Relaxed structures: P-43n Ag3PO4(110) on Fd-3m CoAl2O4(110)

1 cell of Ag3PO4(110) on 1 of CoAl2O4(110), with [001] along [1-10]; the film is strained by −4.6% and −4.6% in the plane and +7.2% along its normal. The learned potential PET-MAD placed the film on the substrate, for up to three pairs of terminations. DFT then relaxed up to 6 Å on each side of the interface, with the rest of the substrate held and the rest of the film rigid, and the same atoms of each slab alone.

The interface (36 Ag, 28 Al, 14 Co, 104 O and 12 P atoms), relaxed in r2SCAN+rVV10:
194
Lattice="5.7049 0 0 0 8.0679 0 0 0 60.48" pbc="T T F"
O 2.859 3.457 6.878
Al 2.854 5.051 7.405
O 2.854 6.868 7.358
Co 2.853 2.072 8.182
O 1.371 0.87 8.629
O 4.334 0.868 8.631
O 1.527 5.236 8.633
O 4.176 5.238 8.636
Al 1.568 7.185 8.7
Al 4.139 7.184 8.703
Co 5.703 4.154 8.766
O 0.001 7.143 9.69
Al 0 1.057 9.829
O 2.852 6.906 9.98
O 0 2.91 10.135
O 2.853 3.168 10.134
Al 2.852 5.024 10.098
O 1.244 1.122 11.415
O 4.46 1.121 11.414
Al 1.44 2.994 11.407
Al 4.265 2.995 11.407
O 1.56 4.929 11.442
O 4.144 4.93 11.442
Co 0 6.098 11.403
Co 2.852 0.091 11.482
O 0 2.91 12.676
O 2.852 3.141 12.676
Al 0 1.008 12.84
Al 2.852 5.042 12.84
O 2.852 6.944 13.003
O 0 7.175 13.003
O 1.263 0.893 14.266
O 4.442 0.893 14.266
Co 2.852 2.017 14.266
Co 0 4.034 14.266
O 1.59 5.158 14.266
O 4.115 5.158 14.266
Al 1.426 7.059 14.266
Al 4.279 7.059 14.266
O 2.852 6.944 15.529
O 0 7.175 15.529
Al 0 1.008 15.692
Al 2.852 5.042 15.692
O 0 2.91 15.856
O 2.852 3.141 15.856
Co 2.852 0 17.118
O 1.263 1.124 17.118
O 4.442 1.124 17.118
Al 1.426 3.025 17.118
Al 4.279 3.025 17.118
O 1.59 4.927 17.118
O 4.115 4.927 17.118
Co 0 6.051 17.118
O 0 2.91 18.381
O 2.852 3.141 18.381
Al 0 1.008 18.545
Al 2.852 5.042 18.545
O 2.852 6.944 18.708
O 0 7.175 18.708
O 1.263 0.893 19.971
O 4.442 0.893 19.971
Co 2.852 2.017 19.971
Co 0 4.034 19.971
O 1.59 5.158 19.971
O 4.115 5.158 19.971
Al 1.426 7.059 19.971
Al 4.279 7.059 19.971
O 2.852 6.944 21.234
O 0 7.175 21.234
Al 0 1.008 21.397
Al 2.852 5.042 21.397
O 0 2.91 21.561
O 2.852 3.141 21.561
Co 2.853 0.031 22.821
O 1.258 1.128 22.825
O 4.463 1.118 22.828
Al 1.426 3.018 22.822
Al 4.281 3.016 22.826
O 1.559 4.932 22.794
O 4.118 4.943 22.785
Co 5.696 6.102 22.882
O 0.01 2.919 24.106
O 2.853 3.166 24.07
Al 2.816 5.079 24.167
Al 0.052 1.021 24.34
O 2.753 6.945 24.379
O 0.048 7.168 24.555
O 4.172 5.309 25.461
O 4.379 0.846 25.586
Al 4.194 7.132 25.586
O 1.397 0.91 25.651
Co 2.922 2.086 25.717
Co 5.586 4.062 25.657
O 1.589 5.033 25.684
Al 1.454 7.114 25.819
O 4 3.359 26.8
Al 2.984 4.918 26.87
O 2.933 6.801 26.937
O 0.178 7.024 27.329
Ag 0.038 2.054 27.367
Ag 3.23 0.722 28.025
O 2.11 4.192 28.292
Ag 5.586 4.603 28.502
O 0.954 0.816 28.926
P 0.29 7.472 28.862
O 4.603 7.559 29.498
O 3.391 2.383 29.597
O 1.192 6.504 29.624
P 2.758 3.798 29.657
O 3.873 4.796 29.948
Ag 5.498 2.421 30.535
O 1.643 3.771 30.712
Ag 2.436 0.858 30.901
Ag 3.728 6.467 31.424
Ag 0.687 5.732 31.654
O 4.479 3.648 32.572
O 1.557 7.843 32.605
Ag 5.159 0.597 32.672
Ag 2.39 2.968 32.85
O 0.485 4.987 33.787
O 3.33 6.486 33.796
O 0.474 2.449 33.95
P 5.304 3.722 33.867
P 2.454 7.758 33.876
O 3.338 0.957 33.954
O 4.435 3.773 35.145
Ag 2.349 4.717 35.11
Ag 5.208 6.777 35.087
O 1.587 7.712 35.155
Ag 0.974 1.714 36.138
Ag 3.827 1.708 36.142
O 1.583 3.774 37.135
O 4.435 7.708 37.124
Ag 5.201 4.717 37.167
Ag 2.351 6.774 37.192
O 0.485 0.953 38.322
O 3.33 2.452 38.33
P 2.454 3.724 38.411
P 5.304 7.756 38.402
O 3.338 4.99 38.489
O 0.474 6.483 38.484
Ag 2.349 0.683 39.644
Ag 5.208 2.743 39.621
O 1.587 3.678 39.69
O 4.435 7.807 39.68
Ag 0.974 5.748 40.672
Ag 3.827 5.742 40.677
Ag 5.201 0.683 41.702
Ag 2.351 2.74 41.726
O 4.435 3.674 41.659
O 1.583 7.808 41.669
P 5.304 3.722 42.937
O 0.485 4.987 42.856
O 3.33 6.486 42.865
P 2.454 7.758 42.946
O 3.338 0.957 43.023
O 0.474 2.449 43.019
O 4.435 3.773 44.214
Ag 2.349 4.717 44.179
Ag 5.208 6.777 44.156
O 1.587 7.712 44.224
Ag 0.974 1.714 45.207
Ag 3.827 1.708 45.212
O 1.583 3.774 46.204
Ag 5.201 4.717 46.236
O 4.435 7.708 46.193
Ag 2.351 6.774 46.261
O 0.485 0.953 47.391
O 3.33 2.452 47.399
P 2.454 3.724 47.48
P 5.304 7.756 47.471
O 3.338 4.99 47.558
O 0.474 6.483 47.553
Ag 2.311 0.56 48.687
Ag 5.123 2.86 48.699
O 1.552 3.659 48.746
O 4.45 7.818 48.77
Ag 4.403 5.78 49.792
Ag 1.524 5.528 49.899
Ag 5.701 0.863 50.558
Ag 2.425 2.723 50.64
O 4.58 3.817 50.847
O 1.822 7.459 50.793
O 3.59 1.007 51.551
P 2.8 7.822 51.958
O 0.55 2.461 52.183
P 5.352 3.711 52.215
O 3.781 6.651 52.161
O 0.511 4.989 52.342
Ag 2.562 4.774 52.85
Ag 5.687 7.321 52.94
O 1.99 0.01 53.251
O 4.355 3.631 53.389
Ag 2.594 2.18 53.613

The strained slab of P-43n Ag3PO4(110) alone (36 Ag, 48 O and 12 P atoms), relaxed in r2SCAN+rVV10:
96
Lattice="5.7049 0 0 0 8.0679 0 0 0 40.32" pbc="T T F"
Ag 5.431 2.174 7.213
O 1.509 3.628 7.441
O 4.849 8.043 7.581
Ag 2.822 7.276 7.861
Ag 5.417 4.768 7.993
O 3.365 4.973 8.494
P 2.501 3.694 8.62
O 3.401 2.442 8.65
O 0.923 6.643 8.725
P 5.629 7.805 8.894
O 0.687 1.007 9.303
O 1.728 3.799 9.985
O 4.633 7.443 10.043
Ag 5.256 2.738 10.198
Ag 2.809 0.838 10.252
Ag 4.333 5.523 10.95
Ag 1.504 5.755 11.06
Ag 5.142 0.565 12.139
Ag 2.237 2.832 12.118
O 4.372 3.653 12.095
O 1.569 7.809 12.072
O 0.462 4.98 13.276
O 3.307 6.479 13.285
O 3.315 0.95 13.444
O 0.451 2.442 13.439
P 5.281 3.715 13.357
P 2.431 7.751 13.366
O 4.412 3.766 14.635
Ag 2.326 4.71 14.599
Ag 5.185 6.77 14.576
O 1.563 7.705 14.645
Ag 0.951 1.707 15.627
Ag 3.804 1.701 15.632
O 1.56 3.767 16.624
O 4.412 7.701 16.614
Ag 5.178 4.71 16.657
Ag 2.328 6.767 16.681
O 0.462 0.946 17.811
O 3.307 2.445 17.82
P 2.431 3.717 17.901
P 5.281 7.749 17.892
O 3.315 4.984 17.978
O 0.451 6.476 17.974
Ag 2.326 0.676 19.134
Ag 5.185 2.736 19.111
O 1.563 3.671 19.179
O 4.412 7.8 19.169
Ag 0.951 5.741 20.162
Ag 3.804 5.735 20.167
O 4.412 3.667 21.148
Ag 5.178 0.676 21.191
Ag 2.328 2.733 21.216
O 1.56 7.801 21.159
O 0.462 4.98 22.346
P 5.281 3.715 22.426
O 3.307 6.479 22.354
P 2.431 7.751 22.435
O 3.315 0.95 22.513
O 0.451 2.442 22.508
Ag 5.185 6.77 23.645
O 4.412 3.766 23.704
Ag 2.326 4.71 23.669
O 1.563 7.705 23.714
Ag 0.951 1.707 24.696
Ag 3.804 1.701 24.701
O 1.56 3.767 25.693
Ag 5.178 4.71 25.726
O 4.412 7.701 25.683
Ag 2.328 6.767 25.75
O 0.462 0.946 26.88
O 3.307 2.445 26.889
P 2.431 3.717 26.97
O 3.315 4.984 27.047
O 0.451 6.476 27.043
P 5.281 7.749 26.961
Ag 2.288 0.553 28.176
Ag 5.1 2.853 28.189
O 1.529 3.652 28.236
O 4.426 7.811 28.26
Ag 4.38 5.774 29.282
Ag 1.5 5.521 29.388
Ag 5.677 0.856 30.047
Ag 2.402 2.716 30.129
O 4.557 3.81 30.336
O 1.799 7.452 30.282
O 3.567 1 31.041
P 2.777 7.815 31.447
O 0.527 2.454 31.672
P 5.329 3.704 31.704
O 3.758 6.644 31.651
O 0.488 4.982 31.831
Ag 2.539 4.767 32.34
Ag 5.664 7.314 32.43
O 1.967 0.003 32.74
O 4.332 3.624 32.878
Ag 2.571 2.173 33.103
